Relaxed structures from a DFT study of interstitial H at the coincidence interface of NiAl(110) with O-terminated α-quartz SiO2(0001)

They can include metastable forms and reference structures, such as a clean host or a free molecule. Learned potentials proposed many of the starting structures, and made any amorphous part.

A periodic cell (Al92HNi92O96Si40), relaxed in r2SCAN with the first 54 atoms held:
321
Lattice="8.5906 0 0 0 20.2483 0 -0.2055 -1.1179 22.9978" pbc="T T T"
Al 0.323 1.729 0.011
Al 5.979 9.548 0.025
Al 0.394 13.598 -0.001
Ni 4.376 11.595 0.145
Ni 4.623 15.631 0.084
Ni 7.573 15.771 0.084
Al 6.074 5.73 0.183
Ni 1.766 19.882 0.2
Ni 4.412 19.917 0.238
Ni 7.407 20.069 0.189
Ni 7.306 3.6 0.286
Ni 2.131 4.267 0.263
Ni 1.568 7.398 0.301
Ni 7.726 11.599 0.334
Ni 4.506 3.777 0.377
Ni 7.671 7.635 0.387
Ni 3.167 9.546 0.438
Ni 1.755 11.624 0.533
O 2.204 10.683 20.132
Si 1.721 12.199 20.113
Si 6.151 -0.818 20.418
Si 1.805 7.101 20.401
Si 5.924 9.851 20.381
Si 6.051 14.707 20.443
Si 1.688 17.089 20.406
Si 5.831 4.633 20.533
Si 1.35 2.234 20.606
O 5.475 0.411 21.19
O 1.165 8.38 21.202
O 6.087 8.532 21.294
O 2.344 15.921 21.348
O 1.01 3.581 21.419
O 5.422 11.062 21.354
O 6.557 13.489 21.383
O 5.229 15.69 21.448
O 6.41 18.176 21.432
O 2.326 6.003 21.451
Al 2.36 9.73 21.535
O 0.728 17.831 21.503
O 6.87 3.853 21.569
O 1.46 12.817 21.64
O 1.416 0.973 21.668
O 4.889 5.296 21.715
Al -0.101 4.444 22.546
Al 3.287 5 22.596
Al 5.874 12.322 22.563
Al 5.809 16.915 22.613
Al 5.644 0.659 22.918
Al 0.334 8.46 22.94
Al 3.006 16.685 22.894
Al 0.069 16.781 22.876
Al 2.833 0.674 22.972
Al 2.891 12.56 22.989
Ni 1.487 14.754 22.977
Ni 4.697 13.731 1.827
Ni 4.661 17.788 1.838
Ni 7.374 17.812 1.772
Ni 7.426 13.736 1.922
Al 3.174 15.744 1.941
Ni 1.736 17.768 1.903
Ni 7.422 1.648 2.007
Al 0.361 3.653 2.035
Al 0.327 15.734 1.969
Al 6.058 15.758 1.976
Al 0.268 19.82 2.047
Ni 1.72 1.558 2.067
Ni 4.567 1.607 2.075
Ni 4.497 5.672 2.068
Ni 7.554 5.652 2.066
Al 6.008 7.649 2.083
Al 3.199 7.734 2.053
Ni 7.481 9.662 2.055
Al 6.046 11.709 2.068
Ni 1.757 13.707 2.097
Al 3.124 19.812 2.124
Al 6.002 19.861 2.062
Al 6.001 3.658 2.203
Ni 1.767 5.7 2.182
Ni 4.721 9.708 2.189
Al 3.267 11.687 2.25
Al 3.116 3.591 2.251
Al 0.372 7.697 2.266
Ni 1.69 9.72 2.311
Al 0.285 11.717 2.319
Al 0.269 17.766 3.919
Al 3.185 17.769 3.942
Al 6.03 13.744 4.048
Ni 1.752 15.745 3.956
Ni 7.454 15.749 4.001
Ni 4.62 15.769 3.979
Al 6.037 17.785 3.964
Al 0.278 1.589 4.094
Al 3.141 1.577 4.138
Al 6.035 1.59 4.111
Ni 7.492 3.616 4.114
Al 0.314 5.64 4.141
Al 6.032 5.633 4.11
Ni 7.442 7.646 4.104
Ni 4.605 7.651 4.077
Al 0.296 13.747 4.111
Al 3.218 13.743 4.08
Ni 1.686 19.807 4.078
Ni 4.6 19.799 4.065
Ni 7.457 19.805 4.067
Ni 1.682 3.61 4.179
Ni 4.591 3.604 4.168
Al 3.166 5.638 4.167
Ni 1.799 7.676 4.167
Al 0.291 9.697 4.215
Al 3.206 9.693 4.196
Al 6.067 9.685 4.158
Ni 1.774 11.714 4.245
Ni 4.66 11.71 4.216
Ni 7.423 11.741 4.22
Ni 1.721 17.79 5.885
Al 0.355 15.743 6.043
Al 3.138 15.752 6.035
Al 6.031 15.755 6.048
Ni 4.57 17.793 6.002
Ni 7.49 17.754 5.983
Ni 4.607 1.607 6.144
Ni 7.487 5.644 6.143
Al 6.028 7.645 6.124
Al 0.293 19.805 6.114
Al 3.135 19.82 6.082
Al 6.032 19.806 6.082
Ni 1.679 1.581 6.182
Ni 7.479 1.576 6.181
Al 0.298 3.62 6.214
Al 3.123 3.608 6.168
Al 6.067 3.598 6.178
Ni 4.61 5.604 6.16
Ni 1.71 5.657 6.173
Al 0.308 7.675 6.155
Al 3.198 7.659 6.155
Ni 1.745 9.711 6.233
Ni 4.619 9.678 6.198
Ni 7.471 9.687 6.165
Al 0.292 11.716 6.25
Al 3.207 11.711 6.229
Al 6.05 11.734 6.242
Ni 1.766 13.71 6.151
Ni 4.613 13.741 6.156
Ni 7.461 13.746 6.171
Ni 4.485 15.786 8.031
Ni 7.591 15.758 8.027
Al 0.357 17.771 7.957
Al 3.081 17.792 7.957
Al 6.031 17.756 7.965
Al 3.149 1.577 8.106
Ni 4.537 3.599 8.148
Al 3.148 5.636 8.14
Al 6.083 5.608 8.107
Ni 1.787 7.686 8.119
Ni 7.434 7.664 8.118
Al 6.066 9.684 8.118
Ni 4.549 19.784 8.059
Ni 7.468 19.788 8.133
Al 6.04 1.525 8.158
Al 0.283 1.573 8.24
Al 0.284 5.684 8.227
Ni 4.606 7.655 8.165
Al 0.271 9.685 8.224
Al 3.195 9.676 8.213
Al 0.362 13.72 8.157
Al 3.216 13.714 8.2
Al 5.963 13.828 8.239
Ni 1.722 19.832 8.229
Ni 1.72 3.619 8.299
Ni 7.549 3.604 8.276
Ni 1.786 11.715 8.274
Ni 4.643 11.689 8.283
Ni 1.781 15.7 8.286
Ni 7.386 11.759 8.371
Ni 6.075 15.84 9.847
Ni 4.549 17.752 9.764
Ni 7.472 17.827 9.793
Ni 7.497 13.827 9.944
Ni 4.557 1.574 9.999
Ni 1.772 5.64 10.03
Ni 4.651 5.68 9.959
Ni 0.326 7.633 10.046
Ni 4.743 9.652 10.037
Ni 1.685 17.807 9.955
Ni 1.833 1.578 10.059
Ni 7.379 1.636 10.149
Al 5.965 3.589 10.077
Ni 7.402 5.573 10.148
Ni 7.36 9.574 10.103
Ni 1.709 9.713 10.065
Ni 1.795 13.649 10.109
Al 6.077 7.593 10.182
Ni 5.923 19.723 10.172
Al 0.13 -0.395 10.342
Al 3.263 11.612 10.346
Al 0.296 11.749 10.334
Al 0.248 15.869 10.316
Al 3.3 -0.507 10.442
Al 3.12 7.669 10.4
Al 3.292 15.81 10.351
Al 3.242 3.654 10.497
Al 0.395 3.574 10.611
Al 6.061 11.792 10.588
H 5.939 9.341 11.092
O 4.572 12.35 11.631
O 7.64 11.401 11.735
O 3.157 14.541 11.655
Al 6.008 17.511 11.661
O 0.195 15.338 12.019
Al 5.541 0.893 12.088
Al 0.936 8.069 12.193
Al 1.369 18.361 12.178
O 0.322 -0.431 12.314
O 3.636 4.141 12.264
O 0.65 4.194 12.307
Al 5.267 5.396 12.281
O 7.075 5.598 12.297
O 2.764 7.977 12.283
O 2.918 19.206 12.538
O 7.122 1.445 12.628
Si 3.948 13.517 12.655
O 4.618 17.172 12.693
O 7.238 17.379 12.892
O 4.99 6.868 13.129
O 0.461 9.467 13.08
O 4.473 1.73 13.171
Si 8.357 5.197 13.176
Si 8.149 10.773 13.191
Si 8.213 16.181 13.236
Si 8.286 0.656 13.378
Si 4.029 18.433 13.438
Si 4.017 3.186 13.524
Si 3.826 7.843 13.53
O 5.136 14.282 13.473
O 0.629 6.62 13.687
O 2.966 12.723 13.708
O 0.997 17.233 13.679
O 5.243 19.519 13.73
O 0.803 1.692 13.928
O 5.296 4.203 13.947
O 0.407 11.985 13.865
O 4.42 9.279 13.99
O 6.806 10.418 13.996
O 7.568 15.185 14.348
O 7.802 4.599 14.596
O 7.655 -0.157 14.651
O 2.93 3.097 14.71
Si 1.778 12.19 14.706
O 2.993 7.186 14.753
Si 6.09 14.6 14.762
O 3.299 17.939 14.803
Si 5.709 9.668 14.89
Si 6.162 -0.579 15.095
Si 1.822 17.392 15.135
Si 1.732 2.103 15.178
Si 6.326 4.412 15.225
Si 1.462 6.947 15.15
O 2.054 10.777 15.47
O 6.246 13.2 15.546
O 6.296 8.326 15.592
O 1.73 15.919 15.7
O 2.223 0.705 15.821
O 0.951 8.32 15.833
O 1.544 13.307 15.849
O 5.444 15.7 15.768
O 6.139 18.266 15.855
O 5.469 0.568 15.982
O 5.854 5.718 16.028
O 5.282 10.729 16.018
O 6.226 3.095 16.121
O 1.409 5.661 16.108
O 1.149 18.492 16.085
O 0.974 2.984 16.308
Si 1.548 9.673 16.556
Si 6.062 7.179 16.704
Si 5.726 12.141 16.654
Si 1.581 14.663 16.703
Si 5.755 16.965 16.736
Si 1.708 -0.426 16.853
Si 5.676 1.828 16.96
Si 1.238 4.376 17.088
O 2.826 9.262 17.448
O 4.391 12.666 17.384
O 0.358 10.266 17.481
O 0.202 14.785 17.538
O 4.254 2.21 17.628
O 7.391 7.08 17.63
O 4.762 7.503 17.593
O 4.406 17.222 17.599
O 0.461 0.13 17.688
O 6.923 11.944 17.7
O 2.88 14.756 17.652
O 7.053 16.727 17.673
O 2.98 -0.806 17.755
O -0.117 4.647 17.939
O 2.575 4.227 18.022
O 6.756 1.442 18.074
Si 3.864 8.546 18.447
Si 3.842 13.739 18.448
Si 8.051 11.14 18.513
Si 8.142 15.896 18.525
Si 3.871 18.392 18.595
Si 3.6 3.177 18.744
Si 7.951 5.992 18.685
Si 8.039 0.764 18.761
O 0.804 16.754 19.088
O 4.817 9.604 19.201
O 0.372 12.282 19.232
O 5.112 14.418 19.159
O 5.209 19.067 19.156
O 0.651 6.566 19.432
O 0.181 1.961 19.546
O 4.845 3.887 19.507
O 3.052 7.686 19.558
O 7.331 10.212 19.626
O 2.931 13.097 19.587
O 6.742 5.649 19.694
O 7.59 -0.397 19.78
O 2.766 2.324 19.83
O 7.418 15.316 19.834
O 2.963 17.905 19.831

A periodic cell (Al92HNi92O96Si40), relaxed in r2SCAN with the first 54 atoms held:
321
Lattice="8.5906 0 0 0 20.2483 0 -0.2055 -1.1179 22.9978" pbc="T T T"
Al 0.323 1.729 0.011
Al 5.979 9.548 0.025
Al 0.394 13.598 -0.001
Ni 4.376 11.595 0.145
Ni 4.623 15.631 0.084
Ni 7.573 15.771 0.084
Al 6.074 5.73 0.183
Ni 1.766 19.882 0.2
Ni 4.412 19.917 0.238
Ni 7.407 20.069 0.189
Ni 7.306 3.6 0.286
Ni 2.131 4.267 0.263
Ni 1.568 7.398 0.301
Ni 7.726 11.599 0.334
Ni 4.506 3.777 0.377
Ni 7.671 7.635 0.387
Ni 3.167 9.546 0.438
Ni 1.755 11.624 0.533
O 2.204 10.683 20.132
Si 1.721 12.199 20.113
Si 6.151 -0.818 20.418
Si 1.805 7.101 20.401
Si 5.924 9.851 20.381
Si 6.051 14.707 20.443
Si 1.688 17.089 20.406
Si 5.831 4.633 20.533
Si 1.35 2.234 20.606
O 5.475 0.411 21.19
O 1.165 8.38 21.202
O 6.087 8.532 21.294
O 2.344 15.921 21.348
O 1.01 3.581 21.419
O 5.422 11.062 21.354
O 6.557 13.489 21.383
O 5.229 15.69 21.448
O 6.41 18.176 21.432
O 2.326 6.003 21.451
Al 2.36 9.73 21.535
O 0.728 17.831 21.503
O 6.87 3.853 21.569
O 1.46 12.817 21.64
O 1.416 0.973 21.668
O 4.889 5.296 21.715
Al -0.101 4.444 22.546
Al 3.287 5 22.596
Al 5.874 12.322 22.563
Al 5.809 16.915 22.613
Al 5.644 0.659 22.918
Al 0.334 8.46 22.94
Al 3.006 16.685 22.894
Al 0.069 16.781 22.876
Al 2.833 0.674 22.972
Al 2.891 12.56 22.989
Ni 1.487 14.754 22.977
Ni 4.699 13.732 1.826
Ni 4.662 17.789 1.838
Ni 7.376 17.811 1.772
Ni 7.428 13.738 1.918
Al 3.175 15.745 1.942
Ni 1.738 17.769 1.904
Ni 7.425 1.649 2.009
Al 0.365 3.653 2.034
Al 0.329 15.735 1.968
Al 6.059 15.759 1.976
Al 0.269 19.821 2.047
Ni 1.722 1.556 2.065
Ni 4.569 1.607 2.076
Ni 4.498 5.672 2.065
Ni 7.559 5.651 2.062
Al 6.009 7.649 2.082
Al 3.202 7.735 2.052
Ni 7.482 9.662 2.055
Al 6.049 11.71 2.068
Ni 1.758 13.706 2.098
Al 3.126 19.813 2.124
Al 6.004 19.862 2.063
Al 6.003 3.658 2.202
Ni 1.771 5.701 2.18
Ni 4.723 9.71 2.19
Al 3.118 3.591 2.251
Al 0.374 7.698 2.265
Ni 1.693 9.721 2.309
Al 0.285 11.717 2.32
Al 3.268 11.688 2.251
Al 0.272 17.767 3.919
Al 3.189 17.77 3.942
Al 6.037 13.745 4.048
Ni 1.753 15.747 3.955
Ni 4.624 15.767 3.981
Ni 7.458 15.752 3.998
Al 6.04 17.788 3.964
Al 0.284 1.591 4.095
Al 3.142 1.579 4.139
Al 6.039 1.592 4.112
Ni 7.497 3.618 4.111
Al 0.321 5.643 4.138
Al 6.037 5.634 4.102
Ni 7.442 7.646 4.099
Ni 4.611 7.651 4.08
Al 0.299 13.748 4.113
Al 3.22 13.743 4.08
Ni 1.689 19.806 4.077
Ni 4.602 19.803 4.067
Ni 7.461 19.808 4.068
Ni 1.686 3.612 4.179
Ni 4.595 3.608 4.168
Al 3.169 5.64 4.163
Ni 1.807 7.68 4.161
Al 0.291 9.696 4.213
Al 3.216 9.694 4.198
Al 6.072 9.686 4.16
Ni 1.775 11.71 4.245
Ni 4.669 11.711 4.214
Ni 7.427 11.739 4.225
Ni 1.724 17.793 5.886
Al 0.359 15.745 6.043
Al 3.141 15.755 6.034
Al 6.038 15.758 6.048
Ni 4.575 17.796 6.002
Ni 7.493 17.758 5.982
Ni 4.61 1.606 6.143
Ni 4.621 5.605 6.148
Ni 7.492 5.645 6.128
Al 6.042 7.649 6.128
Al 0.316 7.678 6.146
Al 0.297 19.809 6.115
Al 3.138 19.823 6.083
Al 6.038 19.809 6.083
Ni 1.683 1.587 6.188
Ni 7.486 1.583 6.185
Al 0.305 3.625 6.212
Al 3.129 3.611 6.167
Al 6.074 3.601 6.176
Ni 1.72 5.665 6.171
Al 3.204 7.663 6.152
Ni 1.75 9.714 6.218
Ni 4.64 9.682 6.214
Ni 7.472 9.694 6.179
Al 0.3 11.721 6.245
Al 3.216 11.715 6.218
Al 6.054 11.739 6.244
Ni 1.772 13.71 6.156
Ni 4.617 13.749 6.152
Ni 7.468 13.745 6.18
Ni 4.492 15.791 8.029
Ni 7.593 15.763 8.026
Al 0.36 17.774 7.956
Al 3.085 17.796 7.957
Al 6.037 17.762 7.966
Al 3.154 1.582 8.109
Ni 4.551 3.596 8.138
Al 3.17 5.64 8.13
Al 6.095 5.623 8.104
Ni 1.792 7.689 8.117
Ni 4.621 7.653 8.146
Ni 7.46 7.685 8.116
Ni 4.552 19.787 8.059
Ni 7.474 19.791 8.136
Al 6.046 1.526 8.159
Al 0.289 1.578 8.245
Al 0.285 5.692 8.21
Al 0.299 9.688 8.209
Al 3.199 9.679 8.192
Al 6.078 9.698 8.162
Al 0.369 13.729 8.161
Al 3.223 13.724 8.2
Al 5.968 13.829 8.241
Ni 1.727 19.835 8.228
Ni 1.725 3.63 8.298
Ni 7.556 3.605 8.269
Ni 1.803 11.728 8.258
Ni 4.638 11.702 8.266
Ni 1.786 15.706 8.285
Ni 7.404 11.771 8.354
Ni 6.08 15.837 9.847
Ni 4.553 17.75 9.764
Ni 7.476 17.826 9.795
Ni 7.501 13.811 9.949
Ni 4.564 1.576 10
Ni 1.78 5.614 10.015
Ni 4.671 5.696 9.956
Ni 4.695 9.646 10.02
Ni 1.685 17.805 9.956
Ni 1.839 1.577 10.063
Al 5.971 3.59 10.072
Ni 7.392 5.546 10.137
Ni 0.302 7.613 10.102
Ni 7.45 9.609 10.084
Ni 1.73 9.711 10.054
Ni 1.8 13.651 10.11
Ni 7.382 1.634 10.152
Al 6.108 7.652 10.209
Ni 5.924 19.721 10.174
Al 0.135 -0.395 10.343
Al 3.263 11.614 10.348
Al 0.311 11.746 10.33
Al 0.248 15.862 10.317
Al 3.166 7.678 10.391
Al 3.295 15.811 10.352
Al 3.302 19.739 10.438
Al 3.253 3.658 10.494
Al 6.051 11.733 10.574
Al 0.406 3.558 10.651
H 0.721 6.487 11.066
O 4.571 12.345 11.627
O 7.636 11.33 11.715
O 3.157 14.537 11.651
Al 6.008 17.507 11.662
O 0.194 15.336 12.022
Al 5.537 0.88 12.095
Al 0.942 8.098 12.225
Al 1.367 18.356 12.179
O 0.32 -0.436 12.314
O 3.645 4.138 12.264
Al 5.266 5.389 12.285
O 7.068 5.583 12.319
O 2.756 7.953 12.276
O 0.624 4.153 12.358
O 2.916 19.201 12.538
O 7.116 1.435 12.636
Si 3.947 13.51 12.651
O 4.616 17.167 12.692
O 7.235 17.375 12.895
O 0.465 9.464 13.138
O 4.461 1.721 13.166
Si 8.342 5.181 13.208
O 4.974 6.845 13.151
Si 8.14 10.764 13.199
Si 8.21 16.177 13.238
Si 8.283 0.646 13.382
Si 4.027 18.428 13.438
Si 4.014 3.179 13.526
Si 3.817 7.834 13.53
O 5.132 14.275 13.473
O 0.616 6.613 13.708
O 2.958 12.719 13.702
O 0.995 17.23 13.68
O 5.24 19.515 13.729
O 0.394 11.993 13.847
O 0.798 1.679 13.936
O 5.292 4.186 13.96
O 4.415 9.274 13.976
O 6.795 10.423 14.002
O 7.564 15.18 14.349
O 7.789 4.604 14.636
O 7.653 -0.171 14.653
O 2.923 3.092 14.709
Si 1.765 12.19 14.695
O 2.977 7.203 14.761
Si 6.086 14.592 14.762
O 3.298 17.934 14.804
Si 5.697 9.663 14.887
Si 6.158 -0.586 15.096
Si 1.82 17.388 15.135
Si 1.729 2.098 15.182
Si 6.308 4.408 15.245
Si 1.45 6.945 15.164
O 2.034 10.774 15.46
O 6.241 13.191 15.546
O 6.284 8.319 15.588
O 1.726 15.916 15.7
O 2.226 0.702 15.826
O 1.534 13.305 15.841
O 5.441 15.692 15.77
O 0.939 8.314 15.855
O 6.129 18.259 15.854
O 5.467 0.564 15.981
O 5.824 5.714 16.041
O 5.269 10.722 16.018
O 6.215 3.093 16.144
O 1.414 5.657 16.119
O 1.149 18.49 16.085
O 0.973 2.979 16.313
Si 1.542 9.674 16.558
Si 6.051 7.176 16.706
Si 5.72 12.133 16.654
Si 1.578 14.657 16.7
Si 5.754 16.957 16.737
Si 1.71 -0.431 16.855
Si 5.671 1.816 16.969
Si 1.237 4.369 17.094
O 2.825 9.274 17.446
O 4.388 12.661 17.387
O 0.356 10.27 17.484
O 0.202 14.78 17.54
O 4.249 2.192 17.64
O 7.385 7.071 17.624
O 4.757 7.51 17.598
O 2.879 14.749 17.647
O 4.407 17.212 17.606
O 0.465 0.123 17.694
O 6.918 11.939 17.7
O 7.056 16.723 17.669
O 2.984 -0.814 17.752
O -0.117 4.642 17.946
O 2.576 4.218 18.026
O 6.755 1.427 18.077
Si 3.859 8.554 18.448
Si 3.842 13.737 18.448
Si 8.049 11.142 18.516
Si 8.144 15.894 18.524
Si 3.874 18.387 18.596
Si 3.601 3.17 18.749
Si 7.95 5.991 18.684
Si 8.042 0.759 18.764
O 0.805 16.752 19.087
O 4.815 9.61 19.202
O 0.371 12.283 19.234
O 5.112 14.416 19.159
O 5.211 19.065 19.155
O 0.65 6.568 19.43
O 0.183 1.96 19.544
O 4.848 3.884 19.506
O 3.049 7.693 19.558
O 7.332 10.212 19.629
O 2.93 13.098 19.589
O 6.741 5.651 19.697
O 7.593 -0.4 19.786
O 2.77 2.321 19.839
O 7.417 15.317 19.834
O 2.963 17.905 19.834

A periodic cell (Al92HNi92O96Si40), relaxed in r2SCAN with the first 54 atoms held:
321
Lattice="8.5906 0 0 0 20.2483 0 -0.2055 -1.1179 22.9978" pbc="T T T"
Al 0.323 1.729 0.011
Al 5.979 9.548 0.025
Al 0.394 13.598 -0.001
Ni 4.376 11.595 0.145
Ni 4.623 15.631 0.084
Ni 7.573 15.771 0.084
Al 6.074 5.73 0.183
Ni 1.766 19.882 0.2
Ni 4.412 19.917 0.238
Ni 7.407 20.069 0.189
Ni 7.306 3.6 0.286
Ni 2.131 4.267 0.263
Ni 1.568 7.398 0.301
Ni 7.726 11.599 0.334
Ni 4.506 3.777 0.377
Ni 7.671 7.635 0.387
Ni 3.167 9.546 0.438
Ni 1.755 11.624 0.533
O 2.204 10.683 20.132
Si 1.721 12.199 20.113
Si 6.151 -0.818 20.418
Si 1.805 7.101 20.401
Si 5.924 9.851 20.381
Si 6.051 14.707 20.443
Si 1.688 17.089 20.406
Si 5.831 4.633 20.533
Si 1.35 2.234 20.606
O 5.475 0.411 21.19
O 1.165 8.38 21.202
O 6.087 8.532 21.294
O 2.344 15.921 21.348
O 1.01 3.581 21.419
O 5.422 11.062 21.354
O 6.557 13.489 21.383
O 5.229 15.69 21.448
O 6.41 18.176 21.432
O 2.326 6.003 21.451
Al 2.36 9.73 21.535
O 0.728 17.831 21.503
O 6.87 3.853 21.569
O 1.46 12.817 21.64
O 1.416 0.973 21.668
O 4.889 5.296 21.715
Al -0.101 4.444 22.546
Al 3.287 5 22.596
Al 5.874 12.322 22.563
Al 5.809 16.915 22.613
Al 5.644 0.659 22.918
Al 0.334 8.46 22.94
Al 3.006 16.685 22.894
Al 0.069 16.781 22.876
Al 2.833 0.674 22.972
Al 2.891 12.56 22.989
Ni 1.487 14.754 22.977
Ni 4.696 13.731 1.825
Ni 4.66 17.789 1.836
Ni 7.373 17.811 1.771
Ni 7.424 13.737 1.918
Al 3.173 15.744 1.941
Ni 1.736 17.768 1.904
Ni 7.421 1.649 2.009
Al 0.361 3.653 2.035
Al 0.327 15.734 1.968
Al 6.056 15.758 1.977
Al 0.267 19.82 2.047
Ni 1.719 1.556 2.066
Ni 4.566 1.607 2.076
Ni 4.494 5.672 2.067
Ni 7.552 5.651 2.067
Al 6.005 7.648 2.084
Al 3.196 7.734 2.056
Ni 7.478 9.661 2.058
Al 6.045 11.708 2.067
Ni 1.756 13.705 2.097
Al 3.124 19.812 2.123
Al 6.002 19.862 2.062
Al 6 3.658 2.203
Ni 1.765 5.7 2.183
Ni 4.719 9.707 2.194
Al 3.114 3.591 2.251
Al 0.369 7.697 2.265
Ni 1.688 9.72 2.311
Al 0.281 11.716 2.317
Al 3.266 11.685 2.25
Al 0.268 17.766 3.918
Al 3.185 17.768 3.941
Al 6.029 13.743 4.045
Ni 1.75 15.745 3.955
Ni 7.453 15.75 4
Ni 4.618 15.765 3.982
Al 6.035 17.786 3.963
Al 0.277 1.589 4.094
Al 3.138 1.578 4.138
Al 6.033 1.592 4.112
Ni 7.491 3.617 4.114
Al 0.314 5.641 4.143
Al 6.03 5.633 4.109
Ni 7.439 7.642 4.104
Ni 4.604 7.651 4.084
Al 0.294 13.748 4.109
Al 3.216 13.741 4.079
Ni 1.685 19.805 4.076
Ni 4.598 19.801 4.065
Ni 7.455 19.806 4.067
Ni 1.678 3.608 4.18
Ni 4.587 3.609 4.17
Al 3.158 5.64 4.167
Ni 1.792 7.678 4.167
Al 0.282 9.695 4.217
Al 3.204 9.692 4.201
Al 6.068 9.683 4.162
Ni 1.767 11.713 4.239
Ni 4.662 11.706 4.214
Ni 7.422 11.74 4.221
Ni 1.72 17.792 5.885
Al 0.354 15.745 6.041
Al 3.135 15.753 6.034
Al 6.03 15.757 6.046
Ni 4.569 17.794 6.001
Ni 7.487 17.756 5.981
Ni 4.602 1.607 6.145
Ni 7.489 5.639 6.141
Al 6.031 7.644 6.129
Ni 1.762 13.71 6.149
Al 0.291 19.806 6.113
Al 3.134 19.821 6.082
Al 6.03 19.807 6.082
Ni 1.677 1.582 6.184
Ni 7.477 1.579 6.183
Al 0.297 3.621 6.216
Al 3.118 3.609 6.17
Al 6.062 3.6 6.177
Ni 4.604 5.603 6.15
Ni 1.703 5.658 6.185
Al 0.307 7.674 6.16
Al 3.179 7.659 6.155
Ni 1.727 9.71 6.226
Ni 4.633 9.676 6.207
Ni 7.464 9.688 6.188
Al 0.289 11.716 6.248
Al 3.202 11.712 6.214
Al 6.049 11.734 6.243
Ni 4.611 13.742 6.152
Ni 7.461 13.749 6.166
Ni 4.487 15.791 8.028
Ni 7.585 15.76 8.024
Al 0.354 17.772 7.954
Al 3.08 17.794 7.958
Al 6.031 17.76 7.965
Al 3.145 1.579 8.109
Ni 4.537 3.598 8.145
Al 3.148 5.635 8.142
Al 6.075 5.618 8.103
Ni 4.588 7.646 8.131
Ni 7.438 7.666 8.119
Ni 4.546 19.784 8.06
Ni 7.467 19.789 8.132
Al 6.036 1.524 8.159
Al 0.28 1.577 8.241
Al 0.272 5.691 8.247
Ni 1.766 7.683 8.158
Al 0.272 9.683 8.24
Al 3.189 9.678 8.172
Al 6.055 9.688 8.167
Al 0.356 13.726 8.155
Al 3.213 13.724 8.195
Al 5.962 13.826 8.237
Ni 1.719 19.834 8.225
Ni 1.715 3.626 8.305
Ni 7.539 3.603 8.266
Ni 1.788 11.723 8.26
Ni 4.625 11.707 8.253
Ni 1.778 15.705 8.287
Ni 7.391 11.755 8.361
Ni 6.075 15.838 9.847
Ni 4.549 17.752 9.764
Ni 7.473 17.825 9.793
Ni 7.49 13.809 9.946
Ni 4.554 1.574 10.001
Ni 1.775 5.655 10.033
Ni 4.654 5.682 9.961
Ni 1.78 9.729 10.045
Ni 4.648 9.657 10.019
Ni 1.679 17.808 9.955
Ni 1.828 1.58 10.06
Ni 7.376 1.638 10.147
Al 5.961 3.586 10.075
Ni 7.36 5.571 10.144
Ni 0.33 7.652 10.12
Ni 7.37 9.606 10.138
Ni 1.789 13.66 10.103
Al 6.015 7.653 10.168
Ni 5.923 19.723 10.173
Al 0.127 -0.394 10.341
Al 3.263 11.647 10.338
Al 0.305 11.758 10.321
Al 0.241 15.861 10.316
Al 3.297 -0.508 10.441
Al 3.138 7.669 10.414
Al 3.289 15.814 10.351
Al 3.237 3.659 10.495
Al 0.386 3.586 10.602
Al 6.039 11.745 10.558
H 7.857 8.272 11.105
O 4.577 12.36 11.623
O 7.666 11.287 11.7
O 3.161 14.549 11.657
Al 6.01 17.511 11.66
O 0.199 15.345 12.024
Al 5.547 0.884 12.089
Al 1.369 18.366 12.176
O 0.324 -0.426 12.314
O 3.636 4.142 12.26
O 0.654 4.194 12.305
Al 5.288 5.402 12.274
O 7.099 5.631 12.285
O 2.809 7.945 12.301
Al 0.998 8.018 12.258
O 2.922 19.21 12.531
O 7.121 1.447 12.637
Si 3.959 13.524 12.651
O 4.619 17.175 12.693
O 7.238 17.385 12.893
O 0.555 9.456 13.093
O 4.465 1.723 13.157
Si 8.366 5.202 13.171
O 5.013 6.831 13.191
Si 8.2 10.733 13.181
Si 8.216 16.19 13.238
Si 8.29 0.66 13.38
Si 4.032 18.439 13.435
Si 4.023 3.183 13.514
O 5.149 14.288 13.468
Si 3.863 7.833 13.554
O 0.659 6.622 13.691
O 2.983 12.729 13.71
O 0.999 17.242 13.68
O 5.248 19.523 13.726
O 0.427 11.982 13.824
O 0.808 1.695 13.927
O 5.316 4.185 13.931
O 4.461 9.277 13.976
O 6.871 10.376 14.005
O 7.575 15.196 14.354
O 7.806 4.619 14.593
O 7.661 -0.156 14.653
O 2.941 3.097 14.707
Si 1.783 12.195 14.691
O 3.006 7.216 14.784
Si 6.097 14.607 14.761
O 3.3 17.95 14.802
Si 5.743 9.66 14.888
Si 6.166 -0.577 15.093
Si 1.825 17.398 15.135
Si 1.741 2.106 15.175
Si 6.33 4.41 15.219
Si 1.477 6.956 15.172
O 2.05 10.785 15.468
O 6.254 13.207 15.546
O 6.304 8.315 15.602
O 1.736 15.925 15.699
O 2.228 0.708 15.821
O 0.947 8.325 15.846
O 1.53 13.314 15.829
O 5.444 15.704 15.765
O 6.138 18.269 15.854
O 5.47 0.571 15.977
O 5.846 5.707 16.031
O 5.306 10.734 15.999
O 6.24 3.093 16.115
O 1.416 5.664 16.116
O 1.152 18.496 16.088
O 0.982 2.989 16.303
Si 1.552 9.681 16.559
Si 5.735 12.144 16.649
Si 6.061 7.167 16.709
Si 1.581 14.663 16.694
Si 5.756 16.967 16.735
Si 1.712 -0.422 16.855
Si 5.681 1.829 16.956
Si 1.244 4.374 17.092
O 2.835 9.268 17.442
O 4.397 12.659 17.381
O 0.365 10.271 17.487
O 0.205 14.786 17.534
O 4.26 2.215 17.624
O 7.392 7.068 17.629
O 4.761 7.496 17.597
O 2.883 14.745 17.64
O 4.406 17.222 17.598
O 0.465 0.134 17.69
O 6.928 11.948 17.699
O 7.054 16.728 17.671
O 2.983 -0.803 17.756
O -0.113 4.641 17.942
O 2.58 4.227 18.024
O 6.758 1.44 18.072
Si 3.865 8.546 18.446
Si 3.845 13.733 18.443
Si 8.052 11.143 18.516
Si 8.143 15.896 18.523
Si 3.872 18.393 18.595
Si 3.603 3.175 18.744
Si 7.954 5.986 18.686
Si 8.04 0.765 18.762
O 0.804 16.753 19.088
O 4.819 9.603 19.2
O 0.371 12.286 19.236
O 5.112 14.414 19.159
O 5.21 19.066 19.156
O 0.653 6.563 19.432
O 0.179 1.963 19.547
O 4.847 3.884 19.508
O 3.049 7.689 19.555
O 7.331 10.213 19.626
O 2.93 13.094 19.582
O 6.743 5.648 19.695
O 7.59 -0.398 19.779
O 2.766 2.321 19.827
O 7.417 15.315 19.83
O 2.962 17.905 19.831
